Relaxed structures from a DFT study of these cases:
- an O vacancy near the interface of amorphous Al2O3 on amorphous InGa3Zn2O8
- an O vacancy with added H near the interface of amorphous Al2O3 on amorphous InGa3Zn2O8

They can include metastable forms and reference structures, such as a clean host or a free molecule. Learned potentials proposed many of the starting structures, and made any amorphous part.

A periodic cell (Al52Ga30HIn10O157Zn20, charge +1), relaxed in r2SCAN:
270
Lattice="11 0 0 0 11 0 0 0 25.3497" pbc="T T T"
Ga 8.354 3.907 0.226
O 7.86 9.379 0.213
O 0.274 9.91 0.282
In 2.504 3.913 0.439
Zn 7.558 0.329 0.709
Zn 3.591 0.682 0.691
O 5.588 7.205 0.685
Ga 9.58 9.096 0.92
Ga 5.533 5.245 0.955
Ga 3.448 7.359 0.995
O 8.946 5.476 1.124
O 5.787 3.202 1.208
O 3.678 5.481 1.153
In 10.983 6.2 1.24
O 1.521 7.735 1.183
O 8.973 2.831 1.608
O 2.986 2.298 1.675
Zn 10.919 2.873 1.704
O 3.292 10.095 1.721
O 0.353 0.992 1.77
Zn 1.438 9.71 1.9
O 8.976 10.56 2.124
O 6.263 0.356 2.174
O 0.786 4.473 2.313
O 9.863 7.801 2.319
Ga 6.031 2.098 2.616
Zn 8.293 6.414 2.731
O 6.007 5.526 2.787
O 3.939 7.825 2.78
O 7.253 8.007 3.091
Ga 10.277 0.378 3.162
Zn 8.68 3.684 3.269
Ga 5.622 7.295 3.354
Ga 3.854 9.864 3.444
Ga 2.818 2.017 3.455
In 7.282 10.021 3.46
O 0.375 9.837 3.596
O 4.643 2.548 3.861
O 7.271 2.457 3.942
Zn 4.774 4.581 3.887
O 0.957 6.735 3.857
Ga 10.709 8.078 3.952
O 2.866 0.347 4.12
Ga 1.268 4.832 4.061
O 10.009 1.873 4.271
O 8.725 5.261 4.274
Zn 2.8 7.149 4.318
O 5.42 9.778 4.398
O 1.748 2.961 4.57
O 3.112 5.223 4.662
O 8.67 10.695 4.903
O 2.958 8.92 5.046
Zn 1.605 10.351 5.119
Ga 8.319 1.538 5.206
O 5.169 7.233 5.18
Ga 5.503 2.459 5.552
O 5.909 4.275 5.601
O 10.062 8.019 5.643
Zn 10.729 2.928 5.828
O 0.529 4.73 5.808
Ga 4.627 8.875 5.981
O 6.671 1.163 6.126
In 7.819 5.02 6.172
Zn 4.812 5.852 6.412
O 8.768 2.905 6.478
In 2.461 3.883 6.502
Zn 10.768 6.344 6.595
O 4.061 2.45 6.725
In 9.121 9.583 6.666
O 0.571 10.319 6.687
O 4.554 10.467 7.012
O 7.093 9.162 7.191
O 0.987 2.501 7.413
Ga 6.34 10.825 7.408
O 9.177 5.797 7.457
O 1.315 7.074 7.541
Zn 1.519 0.618 7.748
O 3.633 5.104 7.744
O 6.325 5.987 7.652
O 4.223 8.063 7.792
Ga 0.867 8.786 7.779
O 8.802 0.276 8.029
Ga 4.446 1.938 8.439
In 8.045 2.26 8.439
O 10.12 8.959 8.503
O 6.136 1.202 8.705
Zn 2.911 6.723 8.694
In 6.191 7.824 8.748
Ga 3.873 9.803 8.69
O 3.146 0.768 8.91
O 2.044 9.539 8.925
Ga 5.471 4.83 8.967
Ga 0.391 2.764 9.172
O 7.155 4.011 9.165
Zn 8.783 5.2 9.222
O 9.68 3.284 9.478
O 0.271 0.879 9.575
O 5.529 9.722 9.612
O 4.503 3.305 9.664
Ga 9.618 10.924 9.7
O 1.623 3.927 9.901
O 7.821 7.289 9.932
Ga 9.537 7.926 9.911
O 4.901 6.314 9.954
O 10.175 6.272 10.296
Zn 1.91 0.104 10.374
Zn 6.324 0.275 10.542
O 8.275 1.04 10.525
O 2.296 6.899 10.739
Ga 3.111 3.295 10.865
O 9.761 9.496 10.987
In 0.776 5.403 11.207
O 3.018 9.854 11.309
In 9.095 2.718 11.548
O 2.488 1.757 11.671
Ga 4.269 6.439 11.701
Zn 7.691 6.382 11.683
Ga 2.203 8.38 11.946
O 5.389 1.032 12.067
O 10.872 3.576 12.104
O 8.172 4.554 12.113
O 3.573 4.651 12.073
O 5.962 6.942 12.416
Zn 3.685 0.243 12.523
Ga 0.732 1.039 12.69
Ga 9.813 9.072 12.817
O 3.46 7.539 13.045
O 8.43 7.86 12.959
O 0.587 8.294 12.967
O 0.72 5.601 13.309
Ga 6.36 1.721 13.429
H 2.121 2.662 13.449
O 8.247 1.802 13.467
Ga 6.67 8.257 13.551
O 2.018 10.928 13.55
O 6.197 3.552 13.717
Zn 4.398 4.205 13.713
Al 0.108 4.038 13.843
Al 7.849 4.277 13.806
O 6.552 10.055 13.85
O 1.294 2.547 13.945
Al 0.733 7.045 14.265
O 9.742 10.06 14.397
O 9.47 3.99 14.585
Ga 9.343 0.88 14.729
O 7.487 5.706 14.803
Al 3.759 7.524 14.86
O 4.242 5.708 14.997
O 5.574 1.364 15.142
O 5.785 7.651 15.152
O 3.44 9.286 15.209
Al 2.086 10.434 15.209
O 2.109 6.805 15.292
O 10.341 7.285 15.302
O 3.326 3.398 15.385
Al 6.435 10.815 15.403
O 0.86 4.23 15.67
Al 5.878 5.859 15.696
O 10.549 1.907 15.824
Al 1.494 2.474 15.824
Al 2.566 5.101 15.777
Al 8.778 6.532 15.776
Al 10.001 9.003 15.928
O 8.048 0.319 16.01
O 2.337 0.953 16.058
O 8.327 8.262 16.135
O 0.697 9.663 16.061
Al 4.818 2.703 16.155
Al 9.781 3.537 16.38
O 5.833 4.161 16.492
O 5.761 9.79 16.624
Al 6.671 8.247 16.809
O 9.026 5.167 16.916
Al 4.112 9.301 16.881
O 8.115 2.846 16.965
O 4.109 7.572 17.054
O 6.777 6.399 17.21
Al 7.355 4.415 17.387
O 2.619 5.24 17.539
Al 7.994 1.2 17.564
O 4.376 1.963 17.661
O 1.609 2.587 17.743
O 2.912 10.197 17.663
Al 1.178 9.618 17.811
Al 2.755 1.026 17.925
Al 2.898 6.905 18.132
O 10.39 3.467 18.163
O 1.474 7.936 18.223
O 10.289 9.125 18.156
O 6.584 0.602 18.396
Al 1.297 4.325 18.389
O 9.45 0.838 18.487
O 6.963 8.534 18.541
O 0.971 0.24 18.585
Al 10.999 1.816 18.559
O 0.218 5.716 18.585
Al 9.558 5.049 18.966
Al 7.347 6.826 18.986
Al 10.842 7.43 18.971
O 7.6 4.771 19.101
O 9.095 6.848 19.085
Al 5.2 1.545 19.227
Al 9.558 10.274 19.366
Al 6.444 10.004 19.529
O 4.731 9.35 19.561
O 3.449 0.951 19.673
O 3.528 6.755 19.754
O 6.048 2.886 20.146
O 1.985 4.241 20.088
O 6.033 6.425 20.11
O 0.559 1.928 20.254
O 8.078 10.196 20.257
Al 1.085 0.174 20.487
Al 6.213 4.677 20.549
Al 4.952 7.83 20.568
O 2.175 9.748 20.588
O 5.728 0.437 20.66
O 9.886 4.689 20.682
O 0.274 7.484 20.689
Al 3.86 10.473 20.677
O 10.546 10.339 20.787
Al 3.033 5.493 20.856
Al 1.4 3.032 21.276
O 4.455 4.584 21.399
O 6.346 8.723 21.389
Al 6.651 1.779 21.505
Al 1.804 8.163 21.539
Al 0.137 5.82 21.568
O 3.687 8.209 21.85
Al 7.716 9.623 21.898
O 8.333 2.352 21.959
O 7.27 4.877 22.033
O 1.895 6.261 21.951
Al 8.946 4.199 22.139
O 1.094 0.436 22.28
O 2.776 2.449 22.273
O 0.514 3.999 22.412
O 3.975 10.919 22.499
Al 10.716 10.204 22.605
Al 4.215 3.389 22.685
O 9.184 9.07 22.723
O 7.184 0.141 22.842
O 9.855 6.027 22.782
O 5.701 2.449 22.858
O 0.906 8.85 23.038
Al 2.564 0.828 23.067
Al 6.651 5.771 23.441
O 5.085 6.408 23.369
Al 8.548 1.421 23.479
Al 4.28 7.917 23.463
Al 5.45 10.829 23.521
Al 9.326 7.48 23.551
O 10.027 0.498 23.885
O 9.316 3.725 23.931
O 7.644 7.133 24.011
Al 0.081 3.975 24.085
O 5.492 9.142 24.064
O 4.104 3.501 24.441
O 2.967 8.04 24.627
O 2.146 0.558 24.718
Al 5.751 2.6 24.784
O 6.69 4.598 24.827
Al 1.134 8.408 24.785
O 5.163 0.867 24.912
O 7.572 1.932 24.878
O 0.963 5.183 24.995
O 10.342 7.716 24.986
Al 6.65 8.211 25.049
O 0.559 2.61 25.098
Al 0.441 0.766 25.252

A periodic cell (Al52Ga30HIn10O157Zn20, charge +3), relaxed in HSE06:
270
Lattice="11 0 0 0 11 0 0 0 25.3497" pbc="T T T"
Ga 8.319 3.972 0.248
O 7.849 9.386 0.206
O 0.281 9.939 0.283
In 2.517 3.922 0.403
Zn 7.456 0.31 0.611
O 5.563 7.198 0.568
Zn 3.58 0.732 0.704
Ga 5.527 5.26 0.921
Ga 3.466 7.364 0.935
Ga 9.579 9.13 0.915
O 3.677 5.49 1.104
O 8.952 5.541 1.068
O 5.818 3.231 1.18
In 10.993 6.237 1.229
O 1.54 7.756 1.153
O 8.979 2.91 1.604
O 2.98 2.355 1.694
Zn 10.928 2.931 1.681
O 3.285 10.157 1.749
O 0.353 1.048 1.753
Zn 1.448 9.705 1.894
O 9.001 10.57 2.129
O 6.291 0.4 2.177
O 9.894 7.834 2.315
O 0.74 4.535 2.35
Ga 6.063 2.14 2.601
O 6.012 5.563 2.736
Zn 8.314 6.464 2.701
O 3.976 7.845 2.707
O 7.252 8.053 3.004
Ga 10.303 0.415 3.132
Zn 8.675 3.728 3.276
Ga 5.642 7.329 3.307
Ga 3.884 9.95 3.445
In 7.315 10.05 3.422
Ga 2.838 2.066 3.476
O 0.395 9.883 3.614
O 4.673 2.6 3.847
O 7.285 2.488 3.949
Zn 4.789 4.633 3.861
O 0.959 6.786 3.888
Ga 10.717 8.127 3.955
Ga 1.272 4.886 4.078
O 2.899 0.408 4.162
Zn 2.821 7.182 4.199
O 10.04 1.866 4.297
O 8.723 5.317 4.258
O 5.458 9.803 4.372
O 1.77 3.011 4.601
O 3.13 5.269 4.648
O 8.613 10.717 4.943
O 3 8.936 4.972
O 5.234 7.25 5.139
Zn 1.643 10.344 5.128
Ga 8.353 1.573 5.199
Ga 5.531 2.533 5.531
O 5.941 4.337 5.584
O 10.079 8.089 5.652
O 0.565 4.784 5.838
Zn 10.742 2.993 5.858
Ga 4.644 8.865 5.907
In 7.849 5.067 6.146
O 6.707 1.273 6.168
Zn 4.847 5.893 6.396
O 8.792 2.96 6.471
In 2.489 3.919 6.488
Zn 10.804 6.423 6.61
O 4.102 2.494 6.728
In 9.158 9.631 6.677
O 0.783 10.321 6.81
O 4.589 10.446 6.953
O 7.17 9.244 7.311
Ga 6.343 10.865 7.309
O 1.002 2.599 7.524
O 9.193 5.832 7.451
O 3.655 5.129 7.732
O 6.346 6.013 7.671
O 1.279 7.136 7.675
O 4.251 8.06 7.718
Zn 1.555 0.749 7.775
O 9.001 0.381 7.971
Ga 0.958 8.863 7.972
Ga 4.485 1.936 8.425
In 8.055 2.238 8.395
O 10.154 9.05 8.555
Ga 3.918 9.784 8.608
O 6.147 1.142 8.71
Zn 2.953 6.749 8.671
O 3.208 0.716 8.843
In 6.189 7.847 8.753
Ga 5.472 4.844 8.936
O 7.143 3.971 9.137
Zn 8.785 5.141 9.162
O 2.187 9.429 9.207
Ga 0.373 2.731 9.287
O 4.468 3.323 9.625
O 9.66 3.258 9.582
O 0.36 0.87 9.726
O 5.41 9.635 9.721
Ga 9.709 10.92 9.66
Ga 9.496 7.976 9.895
O 4.903 6.308 9.964
O 7.787 7.392 9.969
O 1.494 3.929 10.151
Zn 2.196 0.089 10.447
O 10.039 6.287 10.355
Zn 6.297 0.206 10.544
O 8.268 0.933 10.477
O 2.244 6.932 10.676
Ga 3.145 3.369 10.886
O 9.821 9.509 11.005
In 0.761 5.596 11.128
O 2.551 1.754 11.509
In 8.887 2.607 11.543
Zn 7.857 6.357 11.661
Ga 4.482 6.334 11.761
O 2.817 9.945 11.899
Ga 2.253 8.234 11.984
O 8.244 4.488 12.146
O 3.678 4.64 12.1
O 5.396 0.796 12.162
O 10.689 2.59 12.511
O 6.122 6.782 12.471
Ga 1.272 1.64 12.784
Ga 9.851 9.024 12.781
O 0.559 8.101 12.903
O 3.613 7.461 12.987
O 8.457 7.85 12.979
H 1.89 10.461 12.967
Zn 4.41 10.238 13.064
O 0.412 5.368 13.159
Ga 6.258 1.726 13.443
O 8.134 1.685 13.466
Ga 6.723 8.089 13.638
O 1.348 10.989 13.636
O 6.135 3.549 13.7
Zn 4.258 4.142 13.834
Al 7.792 4.273 13.826
Al 0.027 3.804 13.931
O 6.251 9.888 13.908
O 1.571 2.88 14.02
Al 0.595 6.815 14.163
O 9.669 10.069 14.307
O 9.377 3.978 14.627
O 3.336 9.391 14.71
Ga 9.219 0.873 14.774
O 7.441 5.704 14.816
Al 3.712 7.595 14.917
O 4.201 5.73 15.071
O 2.034 6.733 15.114
O 5.498 1.338 15.161
O 10.27 7.207 15.227
O 5.763 7.614 15.206
Al 2.034 10.411 15.334
Al 6.28 10.766 15.465
O 3.35 3.455 15.576
O 10.471 1.9 15.717
Al 5.844 5.819 15.734
Al 9.95 8.951 15.738
Al 1.608 2.573 15.8
O 0.758 4.255 15.787
Al 2.531 5.129 15.804
Al 8.739 6.469 15.809
O 7.931 0.235 16.01
O 2.32 0.999 15.988
O 8.312 8.236 16.107
O 0.579 9.618 16.077
Al 4.814 2.676 16.234
Al 9.773 3.505 16.393
O 5.845 4.121 16.513
O 5.635 9.718 16.676
Al 6.662 8.225 16.793
O 8.103 2.774 16.985
O 8.979 5.121 16.951
O 3.888 7.663 16.987
O 6.74 6.389 17.226
Al 7.353 4.328 17.417
O 2.787 10.162 17.398
Al 7.96 1.131 17.578
O 2.546 5.256 17.551
Al 4.223 9.268 17.612
O 4.354 1.897 17.699
O 1.586 2.571 17.733
Al 1.046 9.579 17.824
Al 2.693 1.005 17.89
Al 2.792 6.885 18.139
O 10.373 3.448 18.18
O 1.419 7.934 18.291
O 10.269 9.1 18.31
O 6.555 0.534 18.416
Al 1.215 4.314 18.363
O 9.446 0.81 18.463
O 6.909 8.501 18.533
O 0.964 0.225 18.567
Al 10.988 1.798 18.556
O 0.163 5.723 18.596
Al 9.525 5.035 18.98
Al 7.303 6.786 18.984
Al 10.77 7.428 19.034
O 7.565 4.706 19.119
O 9.034 6.814 19.108
Al 5.163 1.469 19.26
O 4.629 9.296 19.377
Al 9.551 10.293 19.416
O 3.389 0.835 19.636
Al 6.452 9.949 19.584
O 3.532 6.737 19.721
O 1.946 4.251 20.063
O 6.012 6.364 20.111
O 0.56 1.923 20.241
O 6.043 2.774 20.193
O 8.067 10.24 20.283
Al 1.089 0.178 20.486
Al 6.197 4.592 20.547
Al 4.933 7.745 20.548
O 5.614 0.319 20.639
O 2.13 9.72 20.565
O 9.879 4.69 20.693
O 0.205 7.461 20.747
Al 3.825 10.408 20.732
Al 3.022 5.469 20.825
O 10.535 10.386 20.822
O 6.309 8.774 21.194
Al 1.394 3.035 21.254
O 4.436 4.537 21.355
Al 1.748 8.172 21.535
Al 6.664 1.646 21.572
Al 0.141 5.798 21.59
O 3.704 8.319 21.776
O 1.921 6.294 21.919
Al 7.667 9.642 21.909
O 8.335 2.361 21.957
O 7.251 4.867 22.022
Al 8.912 4.206 22.101
O 2.765 2.453 22.248
O 1.091 0.449 22.277
O 0.55 4.029 22.404
O 3.926 10.928 22.526
Al 10.69 10.25 22.62
Al 4.218 3.361 22.658
O 9.148 9.093 22.725
O 7.048 0.128 22.754
O 9.861 5.973 22.842
O 5.683 2.412 22.861
O 0.876 8.874 23.033
Al 2.538 0.858 23.073
O 5.082 6.469 23.184
Al 6.625 5.804 23.393
Al 4.269 7.96 23.408
Al 9.334 7.489 23.536
Al 5.412 10.858 23.517
Al 8.772 1.77 23.578
O 10.06 0.581 23.911
O 9.33 3.614 23.909
O 7.632 7.163 23.939
O 5.505 9.152 23.997
Al 0.096 4.026 24.069
O 4.109 3.501 24.414
O 2.964 8.062 24.578
O 2.15 0.607 24.726
Al 5.755 2.595 24.762
O 6.69 4.648 24.791
Al 1.127 8.441 24.773
O 5.186 0.859 24.946
O 7.571 1.967 24.866
O 0.968 5.21 25.003
O 10.337 7.752 24.976
Al 6.652 8.227 25
O 0.581 2.661 25.086
Al 0.454 0.803 25.261

A periodic cell (Al52Ga30HIn10O157Zn20, charge +3), relaxed in HSE06:
270
Lattice="11 0 0 0 11 0 0 0 25.3497" pbc="T T T"
Ga 8.272 3.964 0.204
O 7.844 9.408 0.193
O 5.474 7.162 0.337
O 0.263 9.937 0.278
In 2.482 3.911 0.378
Zn 7.445 0.331 0.623
Zn 3.561 0.732 0.703
Ga 5.499 5.269 0.89
Ga 3.421 7.344 0.925
Ga 9.565 9.141 0.913
O 8.89 5.552 1.011
O 3.646 5.475 1.085
O 1.515 7.752 1.139
O 5.841 3.275 1.163
In 10.951 6.232 1.216
O 8.959 2.93 1.579
O 0.338 1.051 1.746
O 2.981 2.366 1.679
Zn 10.903 2.929 1.679
O 3.271 10.157 1.745
Zn 1.435 9.707 1.888
O 8.992 10.586 2.12
O 6.283 0.428 2.185
O 0.696 4.544 2.342
O 9.869 7.839 2.303
Ga 6.065 2.173 2.589
Zn 8.264 6.484 2.649
O 5.993 5.624 2.688
O 3.974 7.835 2.67
O 7.206 8.096 2.886
Ga 10.296 0.419 3.137
Zn 8.669 3.767 3.241
Ga 5.628 7.376 3.333
Ga 3.878 9.981 3.44
In 7.316 10.071 3.422
Ga 2.841 2.095 3.467
O 0.393 9.891 3.606
O 4.674 2.639 3.823
Zn 4.791 4.675 3.838
O 7.29 2.527 3.925
O 0.952 6.805 3.851
Ga 10.701 8.135 3.941
Ga 1.263 4.908 4.058
O 2.901 0.435 4.154
O 8.701 5.363 4.21
Zn 2.806 7.205 4.178
O 10.042 1.89 4.278
O 5.457 9.782 4.346
O 1.769 3.043 4.578
O 3.126 5.3 4.618
O 3.006 8.955 4.949
O 8.633 10.738 4.926
Zn 1.646 10.368 5.128
Ga 8.352 1.599 5.172
O 5.253 7.268 5.151
Ga 5.537 2.569 5.508
O 5.948 4.375 5.549
O 10.063 8.107 5.63
Zn 10.747 3.015 5.841
O 0.555 4.816 5.814
Ga 4.638 8.881 5.912
O 6.699 1.279 6.112
In 7.858 5.105 6.109
O 8.781 2.989 6.438
Zn 4.846 5.904 6.403
In 2.485 3.957 6.474
Zn 10.818 6.461 6.61
O 4.11 2.534 6.7
In 9.178 9.656 6.684
O 0.801 10.346 6.811
O 4.593 10.474 6.933
O 7.174 9.27 7.284
Ga 6.351 10.894 7.291
O 9.193 5.867 7.414
O 1.013 2.632 7.479
O 1.319 7.168 7.64
O 3.641 5.163 7.719
O 6.351 6.021 7.67
O 4.255 8.091 7.72
Zn 1.526 0.775 7.822
O 9.005 0.402 7.983
Ga 0.981 8.883 7.979
Ga 4.491 1.972 8.395
In 8.075 2.294 8.372
O 10.179 9.026 8.512
Ga 3.926 9.825 8.598
O 6.164 1.191 8.67
Zn 2.949 6.76 8.704
In 6.193 7.88 8.74
O 3.226 0.75 8.838
Ga 5.503 4.876 8.959
Zn 8.737 5.264 9.149
Ga 0.385 2.84 9.235
O 7.162 4.007 9.198
O 2.197 9.48 9.218
O 9.667 3.357 9.476
O 4.497 3.356 9.595
Ga 9.716 0.015 9.687
O 0.368 0.975 9.693
O 5.435 9.688 9.693
O 7.804 7.351 9.903
Ga 9.491 8.025 9.883
O 1.554 4.036 10.047
O 4.901 6.344 9.966
O 10.03 6.342 10.405
Zn 2.259 0.125 10.481
Zn 6.309 0.272 10.518
O 8.273 1.064 10.458
O 2.206 6.987 10.684
Ga 3.167 3.438 10.842
O 9.705 9.571 10.943
In 0.749 5.603 11.147
In 8.848 2.779 11.448
O 2.54 1.85 11.477
Zn 7.97 6.482 11.708
Ga 4.558 6.363 11.779
Ga 2.291 8.276 12.005
O 2.835 10.003 11.968
O 3.747 4.662 12.089
O 5.454 0.832 12.159
O 10.731 3.072 12.191
O 8.237 4.591 12.178
Ga 0.996 1.742 12.433
O 6.192 6.87 12.462
O 0.429 0 12.581
H 1.277 10.51 12.619
Ga 9.982 9.264 12.767
O 3.647 7.458 12.988
O 8.541 8.018 12.972
O 0.609 8.19 12.957
Zn 4.415 10.301 13.06
O 0.528 5.441 13.201
Ga 6.358 1.693 13.464
O 8.24 1.666 13.477
Ga 6.798 8.163 13.64
O 6.207 3.519 13.71
Zn 4.331 4.104 13.804
Al 7.836 4.273 13.844
Al 0.065 3.877 13.903
O 6.237 9.927 13.93
O 1.275 2.55 14.008
Al 0.657 6.888 14.196
O 9.709 10.068 14.442
O 9.421 3.909 14.633
O 3.368 9.34 14.746
O 7.487 5.69 14.839
Ga 9.239 0.845 14.858
Al 3.766 7.546 14.894
O 4.237 5.692 15.059
O 5.501 1.333 15.161
O 2.09 6.738 15.157
O 5.806 7.601 15.198
O 10.312 7.169 15.275
O 3.323 3.381 15.457
Al 6.261 10.766 15.501
O 0.837 4.218 15.706
Al 5.872 5.804 15.732
Al 2.25 10.198 15.73
Al 1.523 2.45 15.761
Al 2.545 5.081 15.797
Al 8.772 6.449 15.849
Al 10.002 8.903 15.785
O 10.458 1.826 15.915
O 7.9 0.226 16.045
O 2.314 0.899 15.981
Al 4.781 2.654 16.221
O 8.351 8.206 16.159
O 0.658 9.509 16.177
Al 9.734 3.448 16.419
O 5.822 4.1 16.516
O 5.637 9.688 16.689
Al 6.681 8.205 16.797
O 8.074 2.743 17.002
O 8.982 5.074 16.958
O 3.967 7.604 17.072
O 6.76 6.353 17.238
Al 7.333 4.304 17.422
O 2.839 10.082 17.464
Al 7.929 1.102 17.612
O 2.577 5.206 17.561
O 4.332 1.876 17.706
O 1.586 2.532 17.708
Al 4.305 9.194 17.717
Al 2.692 1.002 17.938
Al 1.055 9.492 17.968
O 10.373 3.415 18.183
Al 2.874 6.818 18.217
O 6.527 0.504 18.446
Al 1.23 4.27 18.363
O 1.467 7.844 18.367
O 10.298 9.043 18.386
O 9.424 0.757 18.48
Al 10.965 1.75 18.504
O 6.909 8.482 18.543
O 0.977 0.197 18.552
O 0.165 5.666 18.606
Al 9.519 4.979 18.988
Al 7.306 6.779 18.985
O 7.581 4.631 19.125
O 9.036 6.764 19.105
Al 10.777 7.354 19.063
Al 5.142 1.41 19.284
O 4.649 9.335 19.428
Al 9.524 10.252 19.44
Al 6.419 9.891 19.643
O 3.385 0.788 19.669
O 3.585 6.687 19.831
O 1.947 4.208 20.071
O 6.067 6.3 20.125
O 0.54 1.901 20.208
O 6.018 2.747 20.188
O 8.049 10.202 20.305
Al 1.062 0.171 20.483
Al 6.225 4.538 20.525
O 2.049 9.677 20.503
O 5.646 0.306 20.7
O 9.871 4.664 20.711
O 0.175 7.416 20.78
Al 3.78 10.283 20.768
O 10.506 10.392 20.838
Al 3.007 5.408 20.866
Al 5.028 7.518 20.933
Al 1.358 3 21.25
O 6.337 8.741 21.259
O 4.442 4.5 21.395
Al 6.668 1.627 21.54
Al 1.716 8.151 21.533
Al 0.13 5.765 21.618
O 3.657 8.458 21.793
O 8.318 2.352 21.931
O 1.921 6.28 21.943
Al 7.684 9.641 21.944
O 7.235 4.837 22.024
Al 8.891 4.176 22.108
O 2.732 2.427 22.243
O 1.08 0.431 22.269
O 0.549 4.012 22.409
O 3.912 10.935 22.542
Al 4.204 3.285 22.638
Al 10.68 10.241 22.628
O 9.161 9.08 22.742
O 7.128 0.152 22.802
O 5.155 6.715 22.751
O 5.654 2.314 22.859
O 9.849 5.947 22.868
O 0.867 8.868 23.032
Al 2.517 0.842 23.076
Al 6.582 5.856 23.317
Al 4.254 8.096 23.427
Al 8.704 1.702 23.546
Al 9.322 7.472 23.538
Al 5.426 10.959 23.498
O 10.042 0.573 23.907
O 9.303 3.589 23.891
O 7.599 7.189 23.904
O 5.506 9.241 24.006
Al 0.058 4.019 24.066
O 4.097 3.51 24.385
O 2.942 8.05 24.567
O 2.127 0.601 24.729
O 6.609 4.681 24.709
Al 5.735 2.618 24.761
Al 1.099 8.435 24.77
O 7.545 1.996 24.863
O 5.175 0.888 24.973
O 0.935 5.208 24.994
O 10.317 7.748 24.976
Al 6.647 8.271 24.975
O 0.571 2.662 25.08
Al 0.431 0.805 25.259
